Relaxed point defects in Cu2ZnSiTe4 (I-42m)

Each is one defect in a periodic cell, named by the atoms that it adds and removes. Nearby atoms may have rearranged, and its site needn't be the most stable one. Unless it was free, the lattice is the bulk crystal's, which may come from another functional.

One interstitial Fe atom (Cu12FeSi6Te24Zn6, charge -2, atomic moments summing to 2 μB), relaxed in r2SCAN+rVV10:
49
Lattice="2.9735 -8.9206 -5.9212 2.9735 8.9206 -5.9212 8.9206 -2.9735 5.9212" pbc="T T T"
Cu 5.891 -3.002 -8.913
Cu 8.769 -0.065 -8.863
Cu 5.85 2.992 -8.836
Te 7.348 -4.549 -7.527
Te 4.459 -1.484 -7.462
Te 10.463 -1.456 -7.47
Te 7.324 1.428 -7.452
Te 4.61 4.605 -7.386
Zn 8.843 -3.039 -5.99
Si 5.933 -5.982 -5.925
Si 5.887 -0.003 -5.94
Si 11.884 -0.012 -5.878
Zn 8.888 2.956 -5.945
Te 7.378 -1.462 -4.457
Te 4.421 1.447 -4.464
Te 4.419 7.347 -4.459
Te 4.453 -4.561 -4.415
Te 10.432 -4.503 -4.429
Te 13.344 -1.464 -4.395
Te 10.414 1.443 -4.413
Te 7.356 4.415 -4.448
Te 7.278 -7.26 -4.189
Cu 5.971 -3.057 -3.08
Cu 2.918 -0.014 -3.067
Cu 11.888 -2.992 -2.983
Cu 8.887 -0.017 -3.004
Cu 5.903 2.913 -3.001
Cu 8.981 -5.893 -2.904
Cu 11.909 2.85 -2.921
Cu 8.886 5.773 -2.945
Te 4.373 -1.61 -1.762
Te 10.34 -1.539 -1.585
Te 10.365 -7.495 -1.507
Te 7.448 -4.415 -1.545
Te 1.552 1.472 -1.529
Te 7.447 1.503 -1.549
Te 10.368 4.337 -1.513
Zn 5.874 -0.093 -0.194
Zn 11.961 0.084 -0.227
Si 8.884 -2.958 -0.021
Si 8.905 2.934 -0.008
Zn 11.869 5.92 -0.007
Zn 11.852 -5.942 0.053
Si 3.96 -1.991 0.795
Te 10.267 -4.45 1.523
Te 10.345 1.477 1.482
Te 7.604 -1.643 1.736
Fe 5.246 -0.703 2.008
Cu 8.998 0.031 3.037

One interstitial Fe atom (Cu12FeSi6Te24Zn6, charge -1, atomic moments summing to 2.8 μB), loosely relaxed in r2SCAN+rVV10:
49
Lattice="2.9735 -8.9206 -5.9212 2.9735 8.9206 -5.9212 8.9206 -2.9735 5.9212" pbc="T T T"
Cu 5.926 -2.989 -8.911
Cu 8.862 -0.027 -8.825
Cu 5.841 2.993 -8.831
Te 7.343 -4.562 -7.517
Te 4.476 -1.481 -7.473
Te 7.336 1.444 -7.458
Te 10.416 -1.506 -7.36
Te 4.611 4.606 -7.372
Si 5.895 -5.986 -5.961
Si 5.901 -0.004 -5.95
Zn 8.786 -3.107 -5.891
Si 11.889 0 -5.869
Zn 8.879 2.957 -5.925
Te 4.444 1.45 -4.473
Te 4.445 -4.583 -4.419
Te 10.455 -4.504 -4.394
Te 7.361 -1.453 -4.433
Te 13.337 -1.46 -4.393
Te 10.416 1.441 -4.401
Te 7.376 4.452 -4.406
Te 4.467 7.389 -4.42
Te 7.346 -7.257 -4.276
Cu 5.958 -3.066 -3.093
Cu 2.9 0.007 -3.109
Cu 11.892 -2.973 -2.957
Cu 8.885 -0.017 -2.992
Cu 5.912 2.913 -2.995
Cu 8.975 -5.889 -2.893
Cu 11.917 2.852 -2.912
Cu 8.915 5.86 -2.915
Te 4.345 -1.611 -1.803
Te 7.422 -4.429 -1.553
Te 10.33 -1.54 -1.568
Te 10.356 -7.509 -1.526
Te 1.529 1.456 -1.549
Te 7.441 1.496 -1.539
Te 10.37 4.34 -1.515
Zn 5.815 -0.119 -0.236
Zn 11.961 0.083 -0.219
Si 8.893 -2.999 -0.053
Zn 11.867 -5.954 0.019
Si 8.899 2.938 -0.001
Zn 11.865 5.91 0.002
Si 3.912 -2.04 0.693
Te 10.267 -4.469 1.506
Te 10.373 1.506 1.481
Te 7.617 -1.584 1.651
Fe 5.204 -0.755 2.04
Cu 9.015 0.045 3.018

One interstitial Fe atom (Cu12FeSi6Te24Zn6, charge +1, atomic moments summing to 3 μB), loosely relaxed in r2SCAN+rVV10:
49
Lattice="2.9735 -8.9206 -5.9212 2.9735 8.9206 -5.9212 8.9206 -2.9735 5.9212" pbc="T T T"
Cu 8.912 -0.005 -8.873
Cu 5.916 -2.985 -8.835
Te 4.504 -1.415 -7.454
Te 7.396 1.466 -7.465
Te 4.511 4.544 -7.47
Te 7.379 -4.509 -7.448
Te 10.438 -1.434 -7.425
Si 5.908 -5.932 -5.929
Zn 8.875 -2.991 -5.898
Zn 2.985 -2.942 -5.908
Si 5.958 0.02 -5.928
Zn 2.992 3.01 -5.941
Te 7.383 -7.361 -4.379
Te 4.505 -4.484 -4.379
Te 10.452 -4.478 -4.382
Te 7.404 -1.404 -4.387
Te 13.319 -1.41 -4.369
Te 4.532 1.482 -4.412
Te 10.467 1.475 -4.375
Te 7.386 4.466 -4.395
Te 4.436 7.401 -4.384
Cu 2.97 -5.922 -2.955
Cu 8.942 -5.938 -2.959
Cu 5.985 -2.964 -2.984
Cu 8.934 0.027 -2.959
Cu 2.984 0.058 -3.004
Cu 11.889 -2.952 -2.945
Cu 5.937 2.974 -2.923
Te 7.491 -4.4 -1.557
Te 4.426 -1.508 -1.593
Te 1.528 1.542 -1.561
Te 10.376 -7.451 -1.53
Te 10.367 -1.503 -1.531
Te 7.499 1.558 -1.542
Te 10.35 4.453 -1.543
Zn 11.864 -11.817 -0.016
Si 8.943 -8.868 0.016
Zn 6.001 -5.941 -0.028
Si 8.934 -2.966 -0.018
Si 2.989 -2.932 0.014
Zn 5.977 0.05 -0.022
Si 8.916 3.011 0.006
Fe 4.359 -1.542 1.386
Te 10.367 -4.387 1.535
Te 7.503 -1.495 1.533
Te 10.367 1.56 1.516
Cu 5.922 -2.934 2.942
Cu 8.926 -5.902 2.976
Cu 8.933 0.048 2.971

One interstitial Fe atom (Cu12FeSi6Te24Zn6, charge +3, atomic moments summing to 3 μB), loosely relaxed in r2SCAN+rVV10:
49
Lattice="2.9735 -8.9206 -5.9212 2.9735 8.9206 -5.9212 8.9206 -2.9735 5.9212" pbc="T T T"
Cu 8.925 -0.028 -8.874
Cu 5.911 -2.993 -8.837
Te 4.495 -1.419 -7.455
Te 7.403 1.455 -7.471
Te 4.503 4.522 -7.491
Te 7.378 -4.508 -7.439
Te 10.431 -1.444 -7.387
Si 5.894 -5.933 -5.939
Zn 8.851 -3.003 -5.86
Zn 2.986 -2.928 -5.899
Si 5.959 0.013 -5.932
Zn 3 2.998 -5.934
Te 7.391 -7.379 -4.386
Te 4.505 -4.483 -4.372
Te 10.446 -4.487 -4.37
Te 7.388 -1.406 -4.37
Te 13.318 -1.42 -4.362
Te 4.533 1.469 -4.404
Te 10.471 1.474 -4.382
Te 7.374 4.475 -4.405
Te 4.432 7.386 -4.388
Cu 2.981 -5.932 -2.967
Cu 8.938 -5.949 -2.956
Cu 5.968 -2.959 -2.968
Cu 2.993 0.041 -2.983
Cu 8.951 0.019 -2.98
Cu 11.882 -2.952 -2.945
Cu 5.925 2.991 -2.941
Te 7.477 -4.412 -1.562
Te 1.515 1.531 -1.569
Te 7.527 1.585 -1.587
Te 10.359 4.454 -1.555
Te 10.389 -7.441 -1.523
Te 4.441 -1.492 -1.545
Te 10.363 -1.501 -1.525
Zn 6.036 0.135 -0.063
Zn 11.852 -11.81 -0.023
Si 8.961 -8.861 0.017
Zn 6.003 -5.951 -0.034
Si 8.922 -2.97 -0.028
Si 2.964 -2.948 -0.006
Si 8.921 3.025 0.005
Fe 4.419 -1.5 1.428
Te 10.362 -4.373 1.542
Te 7.464 -1.48 1.527
Te 10.364 1.554 1.51
Cu 8.934 -5.903 2.959
Cu 5.906 -2.931 2.955
Cu 8.924 0.044 2.963
